Relaxed structures from a DFT study of the coincidence interface of C54 TiSi2(001) with Si-terminated 3C-SiC(111)

They can include metastable forms and reference structures, such as a clean host or a free molecule. Learned potentials proposed many of the starting structures, and made any amorphous part.

A slab (C28Si52Ti12), relaxed in r2SCAN with the first 14 atoms held:
92
Lattice="7.1153 4.1324 0 -7.1577 4.1324 0 0 0 29.5037" pbc="T T F"
Si 0 0 22.875
Si 2.027 2.361 22.875
Si -1.035 2.952 22.875
Si -4.096 3.542 22.875
Si 4.054 4.723 22.875
Si 0.992 5.313 22.875
Si -2.069 5.903 22.875
C 0.331 1.771 23.504
C -2.731 2.361 23.504
C 5.419 3.542 23.504
C 2.358 4.132 23.504
C -0.704 4.723 23.504
C -3.765 5.313 23.504
C 1.323 7.084 23.504
Si -0.227 0.662 6.537
Si -2.612 1.974 6.49
Ti -5.017 3.239 6.509
Ti -0.183 3.221 6.509
Si -2.591 4.51 6.507
Si 2.246 4.777 6.516
Si -0.289 5.792 6.518
Si 2.155 1.68 6.557
Ti 4.543 3.222 6.558
Ti -0.278 7.362 8.547
Ti 2.206 3.229 8.58
Si -0.195 4.618 8.643
Si 4.558 4.656 8.64
Si 2.108 5.98 8.645
Si -0.23 1.852 8.681
Si -4.958 4.611 8.699
Si -2.653 5.919 8.658
Ti -2.612 3.228 8.754
Si 0.97 3.858 10.692
Si 0.95 6.753 10.69
Si 3.405 2.557 10.836
Si 5.667 3.85 10.757
Ti -1.42 5.25 10.822
Ti 3.348 5.318 10.789
Ti 0.975 1.175 10.867
Si -1.345 2.527 10.859
Si -3.845 3.963 10.916
Ti 0.923 5.295 12.714
Ti -1.368 1.104 12.93
Si -1.458 6.633 12.926
Si -4.057 2.647 12.988
Si 1.353 2.77 12.964
Si -1.533 3.736 12.967
Si -6.372 3.791 12.967
Si 3.484 4.046 12.973
Ti -3.738 5.289 13.199
Si 1.994 2.39 15.311
Si -1.06 2.97 15.32
Si -4.083 3.478 15.328
Si -7.095 4.153 15.325
Si 4.056 4.694 15.33
Si 1.033 5.312 15.263
Si -1.985 5.916 15.271
C -3.746 5.312 15.796
C 0.321 1.791 15.937
C 5.459 3.548 15.917
C -0.685 4.717 15.94
C -2.721 2.342 15.954
C 2.375 4.116 15.967
C 1.346 7.087 15.964
Si 0.335 1.783 17.846
Si 5.445 3.541 17.833
Si 2.37 4.126 17.845
Si -0.688 4.722 17.832
Si -3.748 5.313 17.795
Si 1.341 7.083 17.842
Si -2.721 2.353 17.853
C -1.355 1.177 18.448
C 3.742 2.941 18.421
C -2.396 4.135 18.424
C -5.444 4.733 18.419
C -0.359 6.493 18.441
C 0.669 3.545 18.451
C 2.699 5.898 18.451
Si 3.736 2.944 20.344
Si -2.395 4.135 20.345
Si -5.447 4.728 20.343
Si -1.356 1.178 20.355
Si 0.668 3.543 20.355
Si 2.697 5.901 20.355
Si -0.363 6.494 20.351
C 2.036 2.363 20.935
C -1.032 2.953 20.935
C -4.09 3.543 20.935
C -7.145 4.134 20.933
C 4.061 4.716 20.935
C 0.998 5.313 20.941
C -2.061 5.902 20.937

A slab (C28Si54Ti13), relaxed in r2SCAN with the first 14 atoms held:
95
Lattice="7.1153 4.1324 0 -7.1577 4.1324 0 0 0 29.5037" pbc="T T F"
Si 0 0 22.875
Si 2.027 2.361 22.875
Si -1.035 2.952 22.875
Si -4.096 3.542 22.875
Si 4.054 4.723 22.875
Si 0.992 5.313 22.875
Si -2.069 5.903 22.875
C 0.331 1.771 23.504
C -2.731 2.361 23.504
C 5.419 3.542 23.504
C 2.358 4.132 23.504
C -0.704 4.723 23.504
C -3.765 5.313 23.504
C 1.323 7.084 23.504
Si -0.871 2.158 5.546
Si -3.386 3.205 5.535
Si 1.424 3.452 5.495
Si 1.437 6.051 5.489
Ti -5.694 4.757 5.58
Ti -0.964 4.762 5.586
Ti 3.847 4.754 5.581
Si -3.325 6.342 5.614
Si -0.959 7.338 5.607
Ti -0.921 0.636 7.618
Si 1.438 2.077 7.642
Ti -3.337 4.75 7.588
Si -3.307 2.06 7.684
Si -5.672 3.307 7.665
Si -0.939 3.332 7.697
Ti 1.433 4.753 7.707
Si 3.762 3.405 7.793
Si -0.905 6.139 7.764
Si -4.438 5.652 9.675
Si 0.235 8.099 9.674
Si -2.06 4.12 9.753
Si 4.849 5.424 9.784
Ti 0.267 2.61 9.92
Ti -4.485 2.788 9.939
Si 0.282 5.415 9.892
Ti -2.105 6.841 9.945
Si 2.632 4.212 9.952
Si -5.614 4.775 11.541
Si 5.977 4.614 11.693
Si -3.085 4.918 11.733
Ti -2.071 2.692 11.939
Si -0.08 4.175 11.931
Ti 0.298 6.815 12.016
Ti 2.562 2.822 12.06
Si -4.371 2.958 12.937
Si -2.124 6.68 12.949
Si 3.945 4.823 13.114
Si 1.595 4.955 13.234
Ti 0.28 1.777 13.404
Si 2.101 2.4 15.222
Si -1.094 2.982 15.246
Si -4.11 3.508 15.303
Si -2.046 5.952 15.303
Si -0.02 8.213 15.292
Si 4.085 4.74 15.419
Si 1.034 5.274 15.426
C 0.346 1.791 15.819
C -0.711 4.736 15.898
C -3.742 5.302 15.857
C -2.734 2.385 15.968
C 5.448 3.551 15.976
C 2.405 4.107 16.021
C 1.333 7.066 15.965
Si 0.341 1.78 17.775
Si -0.705 4.725 17.827
Si -3.75 5.314 17.805
Si -2.721 2.374 17.852
Si 5.444 3.541 17.859
Si 2.382 4.116 17.879
Si 1.336 7.083 17.852
C -1.346 1.19 18.427
C 0.661 3.539 18.426
C -2.395 4.142 18.443
C -5.454 4.735 18.409
C 3.745 2.937 18.457
C 2.701 5.902 18.462
C -0.36 6.488 18.453
Si -1.35 1.184 20.343
Si 0.662 3.538 20.344
Si -5.455 4.731 20.335
Si 3.735 2.944 20.358
Si -2.395 4.137 20.351
Si 2.698 5.904 20.359
Si -0.362 6.49 20.356
C 2.03 2.363 20.936
C -1.033 2.953 20.939
C -4.094 3.548 20.936
C -7.148 4.133 20.933
C 4.066 4.721 20.937
C 0.999 5.308 20.941
C -2.06 5.902 20.949

A slab (C28Si56Ti14), relaxed in r2SCAN with the first 14 atoms held:
98
Lattice="7.1153 4.1324 0 -7.1577 4.1324 0 0 0 29.5037" pbc="T T F"
Si 0 0 22.875
Si 2.027 2.361 22.875
Si -1.035 2.952 22.875
Si -4.096 3.542 22.875
Si 4.054 4.723 22.875
Si 0.992 5.313 22.875
Si -2.069 5.903 22.875
C 0.331 1.771 23.504
C -2.731 2.361 23.504
C 5.419 3.542 23.504
C 2.358 4.132 23.504
C -0.704 4.723 23.504
C -3.765 5.313 23.504
C 1.323 7.084 23.504
Si -2.018 1.463 4.753
Si 0.297 2.63 4.767
Ti -6.816 4.094 4.778
Ti -2.069 4.096 4.755
Ti 2.7 4.086 4.779
Si -4.416 5.612 4.786
Si 0.325 5.555 4.758
Si -2.081 6.727 4.76
Si 2.643 6.7 4.773
Ti -4.45 4.089 6.838
Ti 5.074 4.1 6.835
Si 0.371 1.364 6.907
Si -2.087 2.7 6.892
Si 2.664 2.697 6.931
Ti 0.325 4.089 6.873
Si -2.059 5.486 6.898
Si 2.718 5.488 6.913
Si 0.279 6.821 6.901
Ti -0.866 2.015 9.036
Si -3.247 3.404 9.015
Si 3.851 4.748 9.018
Si -5.655 4.765 9.045
Si -0.922 4.761 8.982
Si -0.867 7.562 8.986
Si 1.541 3.432 9.092
Ti -3.268 6.155 9.075
Ti 1.492 6.153 9.061
Si -0.728 0.553 11.106
Ti -0.984 6.161 11.098
Ti -3.08 1.963 11.168
Si -5.622 3.459 11.186
Si -0.889 3.493 11.152
Si 3.929 3.512 11.228
Si -3.208 4.62 11.196
Si 1.324 4.764 11.21
Ti 1.554 2.013 11.295
Si -0.803 2.126 13.05
Si -3.334 6.073 13.049
Si -4.284 2.78 13.143
Si 0.505 6.19 13.152
Ti 5.513 3.73 13.384
Ti 2.511 4.184 13.355
Si 2.045 2.341 15.293
Si -0.994 2.907 15.296
Si -7.086 4.122 15.306
Si 4.079 4.787 15.293
Si -2.102 5.888 15.301
Si -4.089 3.514 15.361
Si 0.943 5.363 15.36
C 0.374 1.756 15.948
C 5.435 3.543 15.872
C 2.347 4.15 15.851
C -0.731 4.706 15.899
C -3.775 5.297 15.943
C -2.694 2.376 15.961
C 1.344 7.086 16.013
Si 0.359 1.763 17.84
Si -2.711 2.361 17.847
Si 5.436 3.546 17.807
Si 2.364 4.138 17.805
Si -0.713 4.716 17.826
Si -3.762 5.307 17.848
Si 1.334 7.086 17.878
C -1.348 1.174 18.431
C 3.73 2.959 18.404
C 0.67 3.547 18.418
C -2.397 4.131 18.45
C 2.702 5.895 18.442
C -0.377 6.489 18.432
C -5.45 4.723 18.468
Si -1.354 1.176 20.347
Si 3.73 2.956 20.339
Si 0.67 3.545 20.341
Si -0.374 6.491 20.348
Si -2.393 4.131 20.355
Si -5.452 4.723 20.365
Si 2.698 5.896 20.353
C 2.034 2.367 20.933
C -1.027 2.95 20.931
C -4.09 3.537 20.941
C 4.062 4.72 20.936
C 0.994 5.313 20.933
C -2.07 5.905 20.935
C -0.038 8.261 20.939

A slab (C28Si52Ti12), relaxed in r2SCAN with the first 14 atoms held:
92
Lattice="7.1153 4.1324 0 -7.1577 4.1324 0 0 0 29.5037" pbc="T T F"
Si 0 0 22.875
Si 2.027 2.361 22.875
Si -1.035 2.952 22.875
Si -4.096 3.542 22.875
Si 4.054 4.723 22.875
Si 0.992 5.313 22.875
Si -2.069 5.903 22.875
C 0.331 1.771 23.504
C -2.731 2.361 23.504
C 5.419 3.542 23.504
C 2.358 4.132 23.504
C -0.704 4.723 23.504
C -3.765 5.313 23.504
C 1.323 7.084 23.504
Si -1.279 0.865 6.502
Si 1.029 2.122 6.537
Ti -6.041 3.687 6.514
Ti -1.299 3.682 6.54
Ti 3.414 3.711 6.508
Si -3.595 5.209 6.485
Si -1.351 6.552 6.479
Si -3.687 2.179 6.552
Si 1.046 5.254 6.564
Si 3.398 2.306 8.622
Ti -3.654 3.708 8.596
Ti 1.061 3.68 8.569
Si -1.282 5.097 8.611
Si 1.122 0.952 8.677
Si -1.323 2.254 8.655
Ti 5.807 3.697 8.719
Si 3.481 5.086 8.69
Si 1.043 6.459 8.685
Ti -2.486 5.803 10.718
Si -2.459 3 10.768
Si 2.296 3.06 10.76
Si -0.144 4.307 10.753
Si -4.859 4.359 10.78
Ti 2.255 5.765 10.822
Si -0.079 7.169 10.82
Ti -0.096 1.596 10.869
Si 4.583 4.401 10.907
Si -2.372 4.395 12.732
Ti 2.378 1.639 12.888
Si -4.931 3.098 12.946
Si 2.2 4.309 12.939
Ti -0.078 5.675 12.873
Si -0.062 0.123 13.049
Si 4.745 2.929 12.993
Si -0.129 3.01 12.998
Ti -2.533 1.731 13.059
Si 1.969 2.375 15.317
Si -0.948 2.923 15.301
Si -4.122 3.521 15.262
Si 4.075 4.649 15.306
Si 1.055 5.355 15.28
Si -2.054 5.94 15.264
Si 0.002 0.032 15.397
C -2.704 2.352 15.811
C -3.757 5.303 15.848
C 2.369 4.129 15.944
C -0.681 4.732 15.855
C 0.333 1.771 16.042
C 5.438 3.53 15.992
C 1.336 7.105 15.973
Si -2.71 2.352 17.795
Si 2.369 4.131 17.836
Si -0.684 4.732 17.804
Si -3.761 5.308 17.801
Si 0.34 1.775 17.89
Si 5.429 3.533 17.862
Si 1.341 7.091 17.853
C 3.726 2.939 18.435
C 0.668 3.557 18.448
C -2.388 4.129 18.392
C 2.712 5.905 18.426
C -0.358 6.488 18.447
C -1.367 1.18 18.452
C -5.443 4.726 18.458
Si 3.726 2.943 20.348
Si -2.391 4.13 20.333
Si 2.706 5.904 20.345
Si -1.365 1.182 20.357
Si 0.668 3.552 20.355
Si -5.447 4.723 20.358
Si -0.363 6.489 20.352
C 2.029 2.364 20.942
C -1.031 2.955 20.935
C -4.084 3.541 20.935
C -7.153 4.133 20.935
C 4.057 4.716 20.939
C 1.005 5.318 20.94
C -2.065 5.898 20.931

A slab (C28Si52Ti12), relaxed in r2SCAN with the first 14 atoms held:
92
Lattice="7.1153 4.1324 0 -7.1577 4.1324 0 0 0 29.5037" pbc="T T F"
Si 0 0 22.875
Si 2.027 2.361 22.875
Si -1.035 2.952 22.875
Si -4.096 3.542 22.875
Si 4.054 4.723 22.875
Si 0.992 5.313 22.875
Si -2.069 5.903 22.875
C 0.331 1.771 23.504
C -2.731 2.361 23.504
C 5.419 3.542 23.504
C 2.358 4.132 23.504
C -0.704 4.723 23.504
C -3.765 5.313 23.504
C 1.323 7.084 23.504
Ti -1.272 1.043 6.515
Si -6.043 3.845 6.549
Si -3.653 2.382 6.598
Si 1.145 2.379 6.567
Si -1.346 3.662 6.584
Si 3.424 3.846 6.605
Ti -3.641 5.185 6.579
Ti 1.065 5.189 6.551
Si -1.24 6.7 6.58
Si -1.222 2.396 8.696
Si 3.514 2.462 8.742
Si -3.736 3.796 8.735
Si 1.085 3.763 8.671
Si 5.792 3.807 8.712
Ti -1.326 5.188 8.664
Si 1.109 6.59 8.689
Ti 1.131 1.039 8.765
Ti 3.438 5.19 8.823
Si -0.152 4.31 10.696
Ti -2.454 3.088 10.845
Ti -0.104 7.236 10.84
Si -0.117 1.783 10.859
Si 4.702 4.426 10.885
Si -2.474 5.904 10.925
Ti 2.276 3.158 10.952
Si -4.837 4.481 11.018
Si 2.252 6.056 10.983
Si 0.995 4.784 12.726
Ti -1.262 1.036 13.019
Si 1.205 1.682 12.952
Si -3.486 2.509 13.044
Si -1.334 3.701 13.043
Si 3.762 3.709 13.029
Si -1.293 6.632 13.054
Ti -3.529 5.249 13.26
Ti 1.216 7.299 13.355
Si -0.072 0.072 15.319
Si 2.032 2.339 15.253
Si -1.043 2.939 15.326
Si -4.033 3.501 15.308
Si 4.088 4.686 15.321
Si 1.001 5.288 15.274
Si -1.959 5.934 15.347
C -3.708 5.3 15.835
C 1.32 7.101 15.811
C 2.362 4.123 15.881
C -0.662 4.711 15.943
C 0.348 1.796 15.968
C -2.719 2.33 15.976
C 5.419 3.539 16.02
Si 2.36 4.126 17.818
Si -0.676 4.719 17.844
Si -3.739 5.307 17.803
Si 1.328 7.087 17.795
Si 0.344 1.781 17.852
Si -2.72 2.351 17.861
Si 5.426 3.543 17.882
C 3.719 2.942 18.427
C -2.385 4.134 18.426
C -5.441 4.717 18.399
C 2.683 5.901 18.415
C -0.353 6.495 18.433
C -1.352 1.182 18.464
C 0.676 3.543 18.451
Si 3.723 2.946 20.349
Si -2.391 4.136 20.348
Si -5.447 4.717 20.339
Si 2.689 5.902 20.343
Si -1.356 1.182 20.364
Si 0.673 3.542 20.359
Si -0.357 6.494 20.353
C 2.03 2.353 20.933
C -1.029 2.955 20.938
C -4.089 3.539 20.926
C -7.145 4.132 20.932
C 4.054 4.72 20.927
C 0.999 5.312 20.94
C -2.062 5.907 20.928

A slab (C28Si58Ti15), relaxed in r2SCAN with the first 14 atoms held:
101
Lattice="7.1153 4.1324 0 -7.1577 4.1324 0 0 0 29.5037" pbc="T T F"
Si 0 0 22.875
Si 2.027 2.361 22.875
Si -1.035 2.952 22.875
Si -4.096 3.542 22.875
Si 4.054 4.723 22.875
Si 0.992 5.313 22.875
Si -2.069 5.903 22.875
C -1.365 1.181 23.504
C 3.723 2.952 23.504
C 0.662 3.542 23.504
C -2.4 4.132 23.504
C -5.462 4.723 23.504
C 2.688 5.903 23.504
C -0.373 6.494 23.504
Si 5.999 4.071 4.435
Si -1.179 5.618 4.445
Si 1.154 1.255 4.491
Ti -1.148 2.779 4.51
Ti 3.57 2.788 4.48
Si -3.476 4.332 4.495
Si 1.214 4.304 4.521
Si 3.582 5.371 4.515
Ti 1.244 6.91 4.492
Si -1.156 1.334 6.589
Ti -3.507 2.787 6.551
Ti 1.218 2.774 6.579
Si -5.881 4.178 6.63
Si -1.134 4.203 6.594
Si -3.6 5.533 6.628
Si 1.193 5.54 6.65
Si 3.644 4.162 6.65
Ti -1.182 6.913 6.662
Si -2.269 2.096 8.708
Si -4.727 3.428 8.716
Si -0.01 3.439 8.745
Ti -2.345 4.875 8.734
Ti 0.061 0.733 8.792
Si 2.466 2.164 8.785
Si 4.743 3.469 8.814
Ti 2.405 4.82 8.78
Si 0.05 6.223 8.763
Si -2.526 3.43 10.727
Ti -4.737 4.81 10.867
Ti 0.026 4.819 10.871
Si 2.443 6.24 10.863
Si -0.013 7.562 10.864
Si 0.184 2.179 10.974
Ti 4.83 4.887 10.977
Si -2.323 6.204 10.958
Si 2.392 3.488 11.051
Si -1.533 2.68 12.73
Si 1.377 1.288 13.045
Si 6.059 3.85 13.003
Si 3.081 5.122 12.989
Ti 1.199 6.879 12.975
Si -3.646 4.155 13.055
Si -1.097 5.557 13.06
Ti 3.735 2.689 13.234
Ti 0.77 3.718 13.355
Si 2.002 2.302 15.309
Si -1.076 2.954 15.275
Si -4.136 3.56 15.333
Si 4.003 4.733 15.26
Si 0.994 5.415 15.317
Si -2.024 5.838 15.346
Si -0.078 8.241 15.313
C 3.719 2.915 15.839
C 0.656 3.561 15.819
C -1.394 1.186 15.874
C -2.412 4.105 15.952
C -5.505 4.711 15.978
C 2.69 5.919 15.975
C -0.396 6.508 16.002
Si -1.388 1.188 17.816
Si 3.713 2.939 17.805
Si 0.649 3.55 17.796
Si -2.408 4.119 17.848
Si -5.484 4.721 17.862
Si 2.682 5.911 17.855
Si -0.387 6.502 17.873
C 0.31 1.784 18.416
C 5.395 3.551 18.425
C 2.348 4.122 18.403
C -0.707 4.718 18.431
C -3.772 5.312 18.428
C -2.738 2.358 18.452
C 1.313 7.085 18.464
Si 0.317 1.778 20.344
Si 5.403 3.548 20.348
Si 2.348 4.125 20.34
Si -3.77 5.316 20.349
Si -2.737 2.36 20.359
Si -0.707 4.718 20.351
Si 1.315 7.085 20.364
C 2.019 2.359 20.927
C -1.041 2.953 20.94
C -4.099 3.545 20.937
C 7.104 4.137 20.929
C 4.041 4.721 20.934
C 0.99 5.309 20.933
C -2.071 5.905 20.928

A slab (C28Si58Ti15), relaxed in r2SCAN with the first 14 atoms held:
101
Lattice="7.1153 4.1324 0 -7.1577 4.1324 0 0 0 29.5037" pbc="T T F"
Si 0 0 22.875
Si 2.027 2.361 22.875
Si -1.035 2.952 22.875
Si -4.096 3.542 22.875
Si 4.054 4.723 22.875
Si 0.992 5.313 22.875
Si -2.069 5.903 22.875
C 0.331 1.771 23.504
C -2.731 2.361 23.504
C 5.419 3.542 23.504
C 2.358 4.132 23.504
C -0.704 4.723 23.504
C -3.765 5.313 23.504
C 1.323 7.084 23.504
Si 0.369 0.698 4.378
Si -2.078 1.864 4.4
Si 2.669 1.885 4.394
Ti -4.424 3.382 4.401
Ti 0.323 3.379 4.403
Ti 5.073 3.381 4.4
Si -2.03 4.897 4.407
Si 2.708 4.873 4.399
Si 0.294 6.058 4.395
Si 0.294 1.968 6.527
Ti -2.043 3.376 6.471
Ti 2.705 3.376 6.484
Si -4.421 4.774 6.532
Si 0.342 4.776 6.53
Si 5.124 4.772 6.542
Si -2.103 6.127 6.544
Si 2.668 6.129 6.527
Ti 0.29 7.519 6.507
Si 1.464 4.028 8.65
Si -3.251 4.059 8.628
Si 1.51 6.844 8.623
Ti 1.538 1.366 8.683
Si -0.808 2.706 8.67
Si 3.938 2.74 8.681
Si 6.23 4.061 8.72
Ti -0.882 5.439 8.671
Ti 3.876 5.41 8.661
Si -3.156 2.736 10.692
Si -5.679 4.052 10.705
Ti 1.562 5.467 10.722
Si -0.896 3.995 10.803
Ti -3.271 5.435 10.804
Si -0.844 6.797 10.826
Ti -0.864 1.323 10.949
Si 1.506 2.834 10.907
Si 3.845 4.048 10.915
Ti -4.456 3.338 12.734
Si 4.381 5.657 12.808
Si 0.406 6.037 12.918
Si 0.393 0.247 12.986
Si 2.609 1.729 13.033
Si -0.35 3.01 13.025
Si -2.193 4.781 13.01
Ti 5.178 3.221 13.095
Ti 2.242 4.175 13.253
Si 4.102 4.75 15.249
Si 0.044 0.042 15.325
Si 2.072 2.329 15.347
Si -0.966 2.942 15.336
Si -4.057 3.545 15.267
Si 0.937 5.394 15.304
Si -2.087 5.819 15.338
C 5.436 3.52 15.834
C 2.359 4.168 15.792
C -2.678 2.358 15.925
C 0.381 1.78 15.981
C -0.691 4.715 15.96
C -3.751 5.3 16.005
C 1.329 7.112 15.952
Si -2.704 2.359 17.821
Si 5.432 3.534 17.808
Si 2.367 4.15 17.798
Si -0.69 4.721 17.849
Si 1.334 7.097 17.839
Si 0.362 1.769 17.862
Si -3.752 5.306 17.868
C -1.348 1.169 18.426
C 3.729 2.967 18.412
C 0.686 3.55 18.433
C 2.702 5.906 18.415
C -0.368 6.497 18.434
C -2.383 4.125 18.452
C -5.446 4.721 18.472
Si -1.354 1.175 20.346
Si 3.732 2.962 20.342
Si 0.68 3.547 20.349
Si 2.699 5.902 20.341
Si -0.368 6.497 20.349
Si -2.387 4.128 20.354
Si -5.45 4.721 20.366
C 2.039 2.365 20.937
C -1.02 2.948 20.93
C -4.086 3.537 20.939
C -7.151 4.132 20.943
C 4.061 4.726 20.934
C 1 5.318 20.932
C -2.067 5.906 20.93

A slab (C28Si60Ti16), relaxed in r2SCAN with the first 14 atoms held:
104
Lattice="7.1153 4.1324 0 -7.1577 4.1324 0 0 0 29.5037" pbc="T T F"
Si 0 0 22.875
Si 2.027 2.361 22.875
Si -1.035 2.952 22.875
Si -4.096 3.542 22.875
Si 4.054 4.723 22.875
Si 0.992 5.313 22.875
Si -2.069 5.903 22.875
C -1.365 1.181 23.504
C 3.723 2.952 23.504
C 0.662 3.542 23.504
C -2.4 4.132 23.504
C -5.462 4.723 23.504
C 2.688 5.903 23.504
C -0.373 6.494 23.504
Ti -0.475 1.081 3.549
Si 1.944 2.373 3.503
Si -5.235 3.908 3.509
Si -2.81 2.602 3.59
Si -0.452 3.712 3.582
Si 4.225 3.67 3.57
Ti -2.814 5.203 3.552
Ti 1.92 5.211 3.57
Si -0.397 6.725 3.561
Ti 4.281 5.202 5.644
Si -0.424 2.457 5.695
Si -2.868 3.835 5.707
Si 1.911 3.786 5.654
Ti -5.222 5.211 5.721
Ti -0.451 5.219 5.662
Si -2.798 6.588 5.701
Si 1.921 6.634 5.656
Si -0.532 7.957 5.691
Si 0.694 1.793 7.846
Ti -1.649 3.109 7.812
Ti 3.119 3.137 7.806
Si -3.994 4.51 7.843
Si 0.762 4.479 7.803
Si 3.044 5.892 7.797
Ti 0.71 7.302 7.793
Si 5.508 4.555 7.877
Si -1.664 5.869 7.864
Si 0.786 5.861 9.807
Si 0.781 0.505 9.938
Si -1.748 4.426 9.9
Si 3.243 4.597 9.904
Si -4.113 5.838 9.916
Si -1.682 1.748 10.043
Ti -4.081 3.15 10.034
Ti 0.78 3.174 10.067
Ti -1.655 7.23 10.06
Si -0.436 5.03 11.783
Si 3.063 3.176 11.934
Si 0.783 7.349 11.887
Ti -2.858 5.191 12.031
Ti 1.972 5.309 12.011
Ti -0.483 1.011 12.165
Si 1.893 1.325 12.933
Si -1.665 3.057 12.91
Si -1.626 7.161 12.868
Si -4.069 3.211 13.04
Si 4.209 5.108 13.115
Ti 0.681 3.413 13.499
Si -0.052 0.06 15.249
Si 1.032 5.352 15.223
Si -1.127 2.954 15.347
Si -2.077 5.943 15.252
Si 2.061 2.282 15.351
Si -4.132 3.505 15.385
Si 4.027 4.752 15.387
C 0.648 3.522 15.838
C 3.718 2.952 15.924
C -2.44 4.175 15.927
C -0.368 6.512 15.855
C -1.391 1.198 15.982
C -5.49 4.689 15.96
C 2.665 5.895 16.005
Si 3.714 2.945 17.837
Si 0.652 3.54 17.799
Si -2.42 4.15 17.837
Si -0.378 6.5 17.793
Si -1.376 1.186 17.857
Si -5.484 4.712 17.857
Si 2.666 5.902 17.871
C 0.324 1.78 18.439
C 5.413 3.537 18.43
C 2.342 4.122 18.434
C -0.706 4.726 18.404
C -3.782 5.315 18.449
C -2.743 2.372 18.451
C 1.302 7.081 18.455
Si 5.412 3.539 20.344
Si 2.346 4.127 20.35
Si -0.707 4.724 20.335
Si 0.324 1.778 20.352
Si -2.739 2.366 20.355
Si -3.775 5.313 20.356
Si 1.307 7.084 20.357
C -0.009 0.005 20.938
C 2.021 2.361 20.944
C -1.039 2.957 20.936
C -4.106 3.543 20.942
C 4.047 4.721 20.931
C 0.986 5.311 20.937
C -2.072 5.901 20.932

A slab (C28Si50Ti11), relaxed in r2SCAN with the first 14 atoms held:
89
Lattice="7.1153 4.1324 0 -7.1577 4.1324 0 0 0 29.5037" pbc="T T F"
Si 0 0 22.875
Si 2.027 2.361 22.875
Si -1.035 2.952 22.875
Si -4.096 3.542 22.875
Si 4.054 4.723 22.875
Si 0.992 5.313 22.875
Si -2.069 5.903 22.875
C 0.331 1.771 23.504
C -2.731 2.361 23.504
C 5.419 3.542 23.504
C 2.358 4.132 23.504
C -0.704 4.723 23.504
C -3.765 5.313 23.504
C 1.323 7.084 23.504
Si -3.341 3.188 6.815
Ti 3.909 4.418 6.848
Ti -5.706 4.469 6.805
Si 1.545 5.734 6.823
Si -0.865 1.86 6.88
Si 1.47 3.111 6.888
Ti -0.915 4.453 6.863
Si -3.284 5.805 6.907
Si -0.929 7.015 6.943
Si 3.889 5.864 8.919
Si 1.43 7.158 8.898
Si 1.514 1.735 8.976
Si 3.837 3.022 9.033
Si -0.922 3.078 9.024
Ti 6.232 4.451 8.957
Ti 1.501 4.449 9.091
Ti -3.289 4.451 9.085
Si -0.852 5.81 9.097
Si 4.898 5.05 11.066
Ti 2.717 6.598 11.065
Si 0.356 7.853 11.099
Ti 0.182 2.275 11.165
Si -1.973 3.7 11.238
Si 2.711 3.679 11.237
Si -4.624 5.196 11.191
Si 0.358 5.328 11.247
Ti -2.108 6.482 11.292
Si 6.336 4.393 13.028
Si -3.348 4.51 13.037
Si 2.028 5.281 13.146
Si 1.394 2.932 13.193
Ti -2.574 2.169 13.354
Ti -0.715 4.571 13.387
Si -0.965 2.906 15.299
Si -4.067 3.588 15.297
Si 7.085 4.133 15.292
Si 4.035 4.676 15.3
Si -2.072 5.913 15.294
Si 2.021 2.378 15.368
Si 1.086 5.338 15.361
C -2.716 2.355 15.87
C 5.41 3.524 15.943
C -0.664 4.731 15.854
C -3.752 5.337 15.943
C 1.345 7.123 15.895
C 0.345 1.737 15.97
C 2.373 4.122 16.015
Si -2.716 2.352 17.806
Si 5.42 3.53 17.837
Si -0.683 4.721 17.805
Si -3.753 5.321 17.847
Si 1.342 7.103 17.824
Si 0.339 1.76 17.852
Si 2.374 4.13 17.879
C -1.365 1.174 18.433
C 0.663 3.54 18.443
C -2.382 4.128 18.405
C 2.702 5.915 18.433
C -0.356 6.489 18.417
C 3.734 2.947 18.466
C -5.447 4.726 18.451
Si -1.362 1.178 20.348
Si -2.387 4.129 20.339
Si 2.7 5.91 20.349
Si -0.361 6.49 20.34
Si 3.733 2.948 20.364
Si 0.664 3.543 20.353
Si -5.452 4.722 20.356
C 2.03 2.362 20.941
C -1.032 2.949 20.936
C -4.085 3.545 20.936
C -7.154 4.13 20.931
C 4.057 4.723 20.94
C 1.001 5.314 20.934
C -2.058 5.898 20.933
